Relaxed surfaces of GaAlSb2 (P-4m2)

Miller indices refer to the conventional cell with roughly a = 4.3 Å, c = 6.1 Å. A slab's termination, or an adsorbate's site, needn't be the most stable one. Unless it was free, the lattice is the bulk crystal's, which may come from another functional.

A (100) slab (4 Al, 4 Ga and 8 Sb atoms), relaxed in r2SCAN+rVV10 with the first 8 atoms held:
16
Lattice="4.2893 0 0 0 6.0628 0 0 0 29.2927" pbc="T T F"
Al 2.145 3.031 11.429
Sb 0 4.551 11.429
Ga 0 0 13.574
Sb 2.145 1.512 13.574
Al 2.145 3.031 15.719
Sb 0 4.551 15.719
Ga 0 0 17.863
Sb 2.145 1.512 17.863
Sb 0 4.777 6.784
Al 2.145 3.466 7.543
Ga 0 5.987 9.172
Sb 2.145 1.478 9.262
Sb 0 4.514 20.011
Al 2.145 2.954 20.13
Ga 0 0.433 21.71
Sb 2.145 1.702 22.507

A (112) slab (7 Al, 7 Ga and 14 Sb atoms), relaxed in r2SCAN+rVV10:
28
Lattice="6.066 0 0 0 8.5764 0 0 0 27.1504" pbc="T T F"
Sb 1.356 4.301 6.743
Sb 1.404 8.558 6.726
Al 2.653 2.152 7.528
Ga 2.677 6.417 7.531
Al 0.142 0.004 9.09
Ga 0.134 4.28 9.123
Sb 4.647 2.146 9.236
Sb 4.66 6.427 9.238
Sb 1.574 0.003 11.364
Ga 3.125 2.135 11.412
Sb 1.589 4.278 11.363
Al 3.125 6.434 11.413
Sb 4.636 2.132 13.568
Al 0.105 4.284 13.575
Sb 4.636 6.435 13.582
Ga 0.106 8.572 13.575
Al 3.125 2.133 15.738
Ga 3.125 6.433 15.739
Sb 1.589 4.29 15.788
Sb 1.574 8.564 15.787
Sb 4.66 2.141 17.913
Sb 4.647 6.421 17.915
Ga 0.134 4.287 18.027
Al 0.142 8.563 18.06
Ga 2.677 2.15 19.619
Al 2.653 6.415 19.623
Sb 1.404 0.009 20.424
Sb 1.356 4.266 20.408

A (001) slab (6 Al, 6 Ga and 12 Sb atoms), relaxed in r2SCAN+rVV10:
24
Lattice="6.066 0 0 0 6.066 0 0 0 32.4684" pbc="T T F"
Ga 0 0 8.328
Sb 1.764 1.764 8.356
Sb 4.302 4.302 8.356
Al 3.033 0 10.016
Al 0 3.033 10.016
Sb 4.56 1.506 11.596
Sb 1.506 4.56 11.596
Ga 3.033 3.033 13.117
Ga 0 0 13.151
Sb 1.523 1.523 14.675
Sb 4.543 4.543 14.675
Al 3.033 0 16.234
Al 0 3.033 16.234
Sb 4.556 1.51 17.794
Sb 1.51 4.556 17.794
Ga 3.033 3.033 19.317
Ga 0 0 19.351
Sb 1.527 1.527 20.872
Sb 4.539 4.539 20.872
Al 3.033 0 22.453
Al 0 3.033 22.453
Sb 4.797 1.269 24.113
Ga 3.033 3.033 24.14
Sb 1.269 4.797 24.113

A (211) slab (7 Al, 7 Ga and 14 Sb atoms), relaxed in r2SCAN+rVV10 with the first 12 atoms held:
28
Lattice="7.4267 0 0 -2.472 8.2124 0 0 0 25.7118" pbc="T T F"
Sb 7.422 0.003 10.798
Sb -1.234 4.105 10.8
Al 3.713 3.36 11.256
Ga 2.477 7.467 11.256
Sb 3.715 1.119 12.629
Sb 2.473 5.229 12.627
Al 1.236 0.374 13.085
Ga 0 4.481 13.085
Sb -0.005 2.243 14.456
Sb -1.234 6.345 14.458
Ga 4.949 1.495 14.914
Al 3.713 5.601 14.914
Sb 6.154 2.576 6.851
Sb 5.279 5.364 6.877
Al 4.135 1.38 7.976
Ga 2.964 5.236 8.012
Sb 1.311 7.111 8.842
Sb 2.296 2.924 8.984
Ga -0.251 2.204 9.329
Al -1.278 6.282 9.297
Sb 3.678 3.359 16.289
Sb 2.381 7.429 16.281
Al 1.195 2.574 16.916
Ga -0.151 6.693 16.893
Al 6.396 0.566 17.933
Ga 5.695 2.991 17.954
Sb 0.219 4.585 18.425
Sb 1.478 0.404 18.48

A (100) slab (6 Al, 6 Ga and 12 Sb atoms), relaxed in r2SCAN+rVV10 with the first 8 atoms held:
24
Lattice="4.2893 0 0 0 6.0628 0 0 0 37.8713" pbc="T T F"
Al 2.145 3.031 15.719
Sb 0 4.551 15.719
Ga 0 0 17.863
Sb 2.145 1.512 17.863
Al 2.145 3.031 20.008
Sb 0 4.551 20.008
Ga 0 0 22.153
Sb 2.145 1.512 22.153
Sb 0 4.782 6.692
Al 2.145 3.48 7.469
Ga 0 6.005 9.071
Sb 2.145 1.488 9.186
Sb 0 4.567 11.321
Al 2.145 3.014 11.372
Sb 2.145 1.506 13.549
Ga 0 6.041 13.523
Sb 0 4.556 24.32
Al 2.145 3.01 24.355
Ga 0 6.056 26.484
Sb 2.145 1.526 26.564
Sb 0 4.529 28.656
Al 2.145 2.976 28.822
Ga 0 0.447 30.362
Sb 2.145 1.704 31.185

A (112) slab (10 Al, 10 Ga and 20 Sb atoms), relaxed in r2SCAN+rVV10 with the first 8 atoms held:
40
Lattice="6.066 0 0 0 8.5764 0 0 0 33.5827" pbc="T T F"
Al 3.033 2.138 15.719
Sb 1.517 4.285 15.722
Ga 3.033 6.427 15.719
Sb 1.517 8.568 15.716
Sb 4.55 2.14 17.866
Ga 0 4.281 17.863
Sb 4.55 6.422 17.86
Al 0 8.569 17.863
Sb 1.279 4.296 6.699
Sb 1.329 8.555 6.683
Al 2.575 2.149 7.492
Ga 2.596 6.412 7.494
Al 0.063 0.002 9.045
Ga 0.052 4.277 9.076
Sb 4.566 2.143 9.204
Sb 4.58 6.425 9.202
Sb 1.494 0 11.317
Sb 1.509 4.278 11.314
Ga 3.045 2.133 11.384
Al 3.049 6.432 11.381
Sb 4.552 2.132 13.546
Al 0.022 4.284 13.519
Ga 0.024 8.571 13.522
Sb 4.55 6.434 13.559
Sb 1.519 0 20.037
Sb 1.517 4.274 20.023
Ga 3.057 2.137 20.06
Al 3.055 6.424 20.063
Al 0.016 4.275 22.202
Ga 0.012 8.574 22.199
Sb 4.527 2.131 22.266
Sb 4.542 6.43 22.269
Sb 1.547 4.283 24.381
Sb 1.533 8.565 24.378
Al 3.096 2.129 24.538
Ga 3.085 6.431 24.507
Ga 5.629 4.296 26.088
Al 5.608 8.559 26.091
Sb 4.362 2.153 26.9
Sb 4.312 6.412 26.883
